Relaxed structures: I4/mmm Ba4As2O(001) on Immm LiC(011)

2 cells of Ba4As2O(001) on 4 of LiC(011), with [110] along [100]; the film is strained by −1.1% and −1.4% in the plane and +0.9% along its normal. The learned potential PET-MAD placed the film on the substrate, for up to three pairs of terminations. DFT then relaxed up to 6 Å on each side of the interface, with the rest of the substrate held and the rest of the film rigid, and the same atoms of each slab alone.

The interface (12 As, 24 Ba, 48 C, 48 Li and 6 O atoms), relaxed in r2SCAN+rVV10:
138
Lattice="-7.1636 0 0 0 -7.1802 0 0 0 60.48" pbc="T T F"
Li -3.582 -5.929 7.586
Li -0.001 -5.929 7.586
Li -5.373 -2.339 7.586
Li -1.791 -2.339 7.586
C -3.583 -3.839 7.966
C -0.001 -3.839 7.966
C -5.374 -0.249 7.966
C -1.792 -0.249 7.966
C -5.372 -6.547 8.848
C -1.79 -6.547 8.848
C -7.163 -2.957 8.848
C -3.581 -2.957 8.848
Li -5.369 -4.415 9.328
Li -1.788 -4.415 9.328
Li -7.16 -0.825 9.328
Li -3.578 -0.825 9.328
Li -5.374 -6.31 11.04
Li -1.793 -6.31 11.04
Li -3.583 -2.72 11.04
Li -0.002 -2.72 11.04
C -5.377 -4.161 11.519
C -1.795 -4.161 11.519
C -3.586 -0.571 11.519
C -0.004 -0.571 11.519
C -3.582 -6.912 12.442
C 0 -6.912 12.442
C -5.373 -3.322 12.442
C -1.791 -3.322 12.442
Li -3.582 -4.774 12.909
Li 0 -4.774 12.909
Li -5.373 -1.183 12.909
Li -1.791 -1.183 12.909
Li -3.582 -6.665 14.618
Li 0 -6.665 14.618
Li -5.373 -3.075 14.618
Li -1.791 -3.075 14.618
C -3.582 -4.527 15.085
C 0 -4.527 15.085
C -5.373 -0.936 15.085
C -1.791 -0.936 15.085
C -3.582 -3.688 16.014
C 0 -3.688 16.014
C -5.373 -0.098 16.014
C -1.791 -0.098 16.014
Li -5.373 -5.139 16.481
Li -1.791 -5.139 16.481
Li -3.582 -1.549 16.481
Li 0 -1.549 16.481
Li -5.373 -7.031 18.189
Li -1.791 -7.031 18.189
Li -3.582 -3.441 18.189
Li 0 -3.441 18.189
C -5.373 -4.892 18.656
C -1.791 -4.892 18.656
C -3.582 -1.302 18.656
C 0 -1.302 18.656
C -5.373 -4.053 19.585
C -1.791 -4.053 19.585
C -3.582 -0.463 19.585
C 0 -0.463 19.585
Li -3.582 -5.504 20.052
Li 0 -5.504 20.052
Li -5.373 -1.914 20.052
Li -1.791 -1.914 20.052
Li -5.373 -3.806 21.761
Li -1.791 -3.806 21.761
Li -3.582 -0.216 21.761
Li 0 -0.216 21.761
C -3.582 -5.257 22.228
C 0 -5.257 22.228
C -5.373 -1.667 22.228
C -1.791 -1.667 22.228
C -5.359 -0.812 23.139
C -3.57 -4.436 23.171
C -0.026 -4.414 23.151
C -1.788 -0.828 23.154
Li -5.396 -5.813 23.602
Li -3.534 -2.301 23.647
Li -0.019 -2.268 23.615
Li -1.78 -5.9 23.653
Li -5.286 -0.446 25.203
Li -0.17 -4.158 25.332
Li -3.521 -4.342 25.368
Li -1.804 -0.617 25.379
C -5.403 -5.595 25.809
C -3.531 -1.986 25.817
C -0.049 -2.033 25.816
C -1.79 -5.683 25.858
Li -5.351 -2.73 26.383
C -6.962 -1.081 26.588
C -1.806 -4.803 26.747
C -5.477 -4.734 26.716
C -3.76 -1.184 26.754
Li -0.079 -6.16 27.167
Li -2.514 -2.971 27.587
Li -5.364 -0.072 27.682
Ba -2.775 -6.419 29.149
Ba -6.571 -3.173 29.204
As -6.501 -6.521 29.891
As -2.865 -2.984 30.061
O -2.865 -6.543 31.863
O -6.469 -2.998 31.874
Ba -4.744 -1.093 32.081
Ba -1.148 -1.233 32.209
Ba -1.026 -4.831 32.317
Ba -4.593 -4.691 32.256
As -6.442 -6.566 34.703
As -2.861 -2.976 34.703
Ba -2.864 -6.563 35.384
Ba -6.446 -2.973 35.384
Ba -6.446 -6.562 37.981
Ba -2.864 -2.972 37.981
As -2.867 -6.564 38.663
As -6.449 -2.974 38.663
O -6.443 -6.562 41.032
Ba -4.653 -4.769 41.032
Ba -1.072 -4.768 41.033
O -2.862 -2.972 41.032
Ba -4.654 -1.178 41.033
Ba -1.071 -1.179 41.032
As -2.861 -6.566 43.403
As -6.442 -2.976 43.403
Ba -6.446 -6.563 44.084
Ba -2.864 -2.973 44.084
Ba -2.864 -6.562 46.681
Ba -6.446 -2.972 46.681
As -6.449 -6.564 47.363
As -2.867 -2.974 47.363
Ba -4.654 -4.769 49.886
Ba -1.068 -4.772 49.886
Ba -4.65 -1.181 49.886
Ba -1.073 -1.179 49.886
O -2.859 -6.562 50.334
O -6.44 -2.972 50.334
As -6.442 -6.574 52.151
As -2.861 -2.983 52.151
Ba -2.866 -6.552 52.899
Ba -6.448 -2.962 52.899

The strained slab of I4/mmm Ba4As2O(001) alone (12 As, 24 Ba and 6 O atoms), relaxed in r2SCAN+rVV10:
42
Lattice="-7.1636 0 0 0 -7.1802 0 0 0 38.4" pbc="T T F"
Ba -2.857 -6.566 7.387
Ba -6.436 -2.955 7.387
As -6.435 -6.563 8.036
As -2.853 -2.964 8.036
O -2.855 -6.557 9.929
O -6.436 -2.964 9.929
Ba -0.922 -4.902 10.33
Ba -4.506 -4.621 10.332
Ba -1.203 -1.311 10.342
Ba -4.784 -1.032 10.345
As -6.44 -6.556 12.865
As -2.859 -2.966 12.865
Ba -2.862 -6.553 13.546
Ba -6.444 -2.963 13.546
Ba -6.444 -6.553 16.143
Ba -2.862 -2.963 16.143
As -2.865 -6.555 16.825
As -6.447 -2.965 16.825
O -6.441 -6.553 19.194
Ba -4.651 -4.759 19.194
Ba -1.07 -4.759 19.195
O -2.86 -2.962 19.194
Ba -4.651 -1.169 19.195
Ba -1.069 -1.169 19.194
As -2.859 -6.556 21.565
As -6.44 -2.966 21.565
Ba -6.444 -6.553 22.245
Ba -2.862 -2.963 22.245
Ba -2.862 -6.553 24.843
Ba -6.444 -2.963 24.843
As -6.447 -6.555 25.525
As -2.865 -2.965 25.525
Ba -4.652 -4.759 28.048
Ba -1.066 -4.762 28.048
Ba -4.648 -1.172 28.048
Ba -1.071 -1.169 28.048
O -2.857 -6.552 28.496
O -6.438 -2.962 28.496
As -6.44 -6.564 30.312
As -2.858 -2.974 30.312
Ba -2.864 -6.542 31.061
Ba -6.446 -2.952 31.061
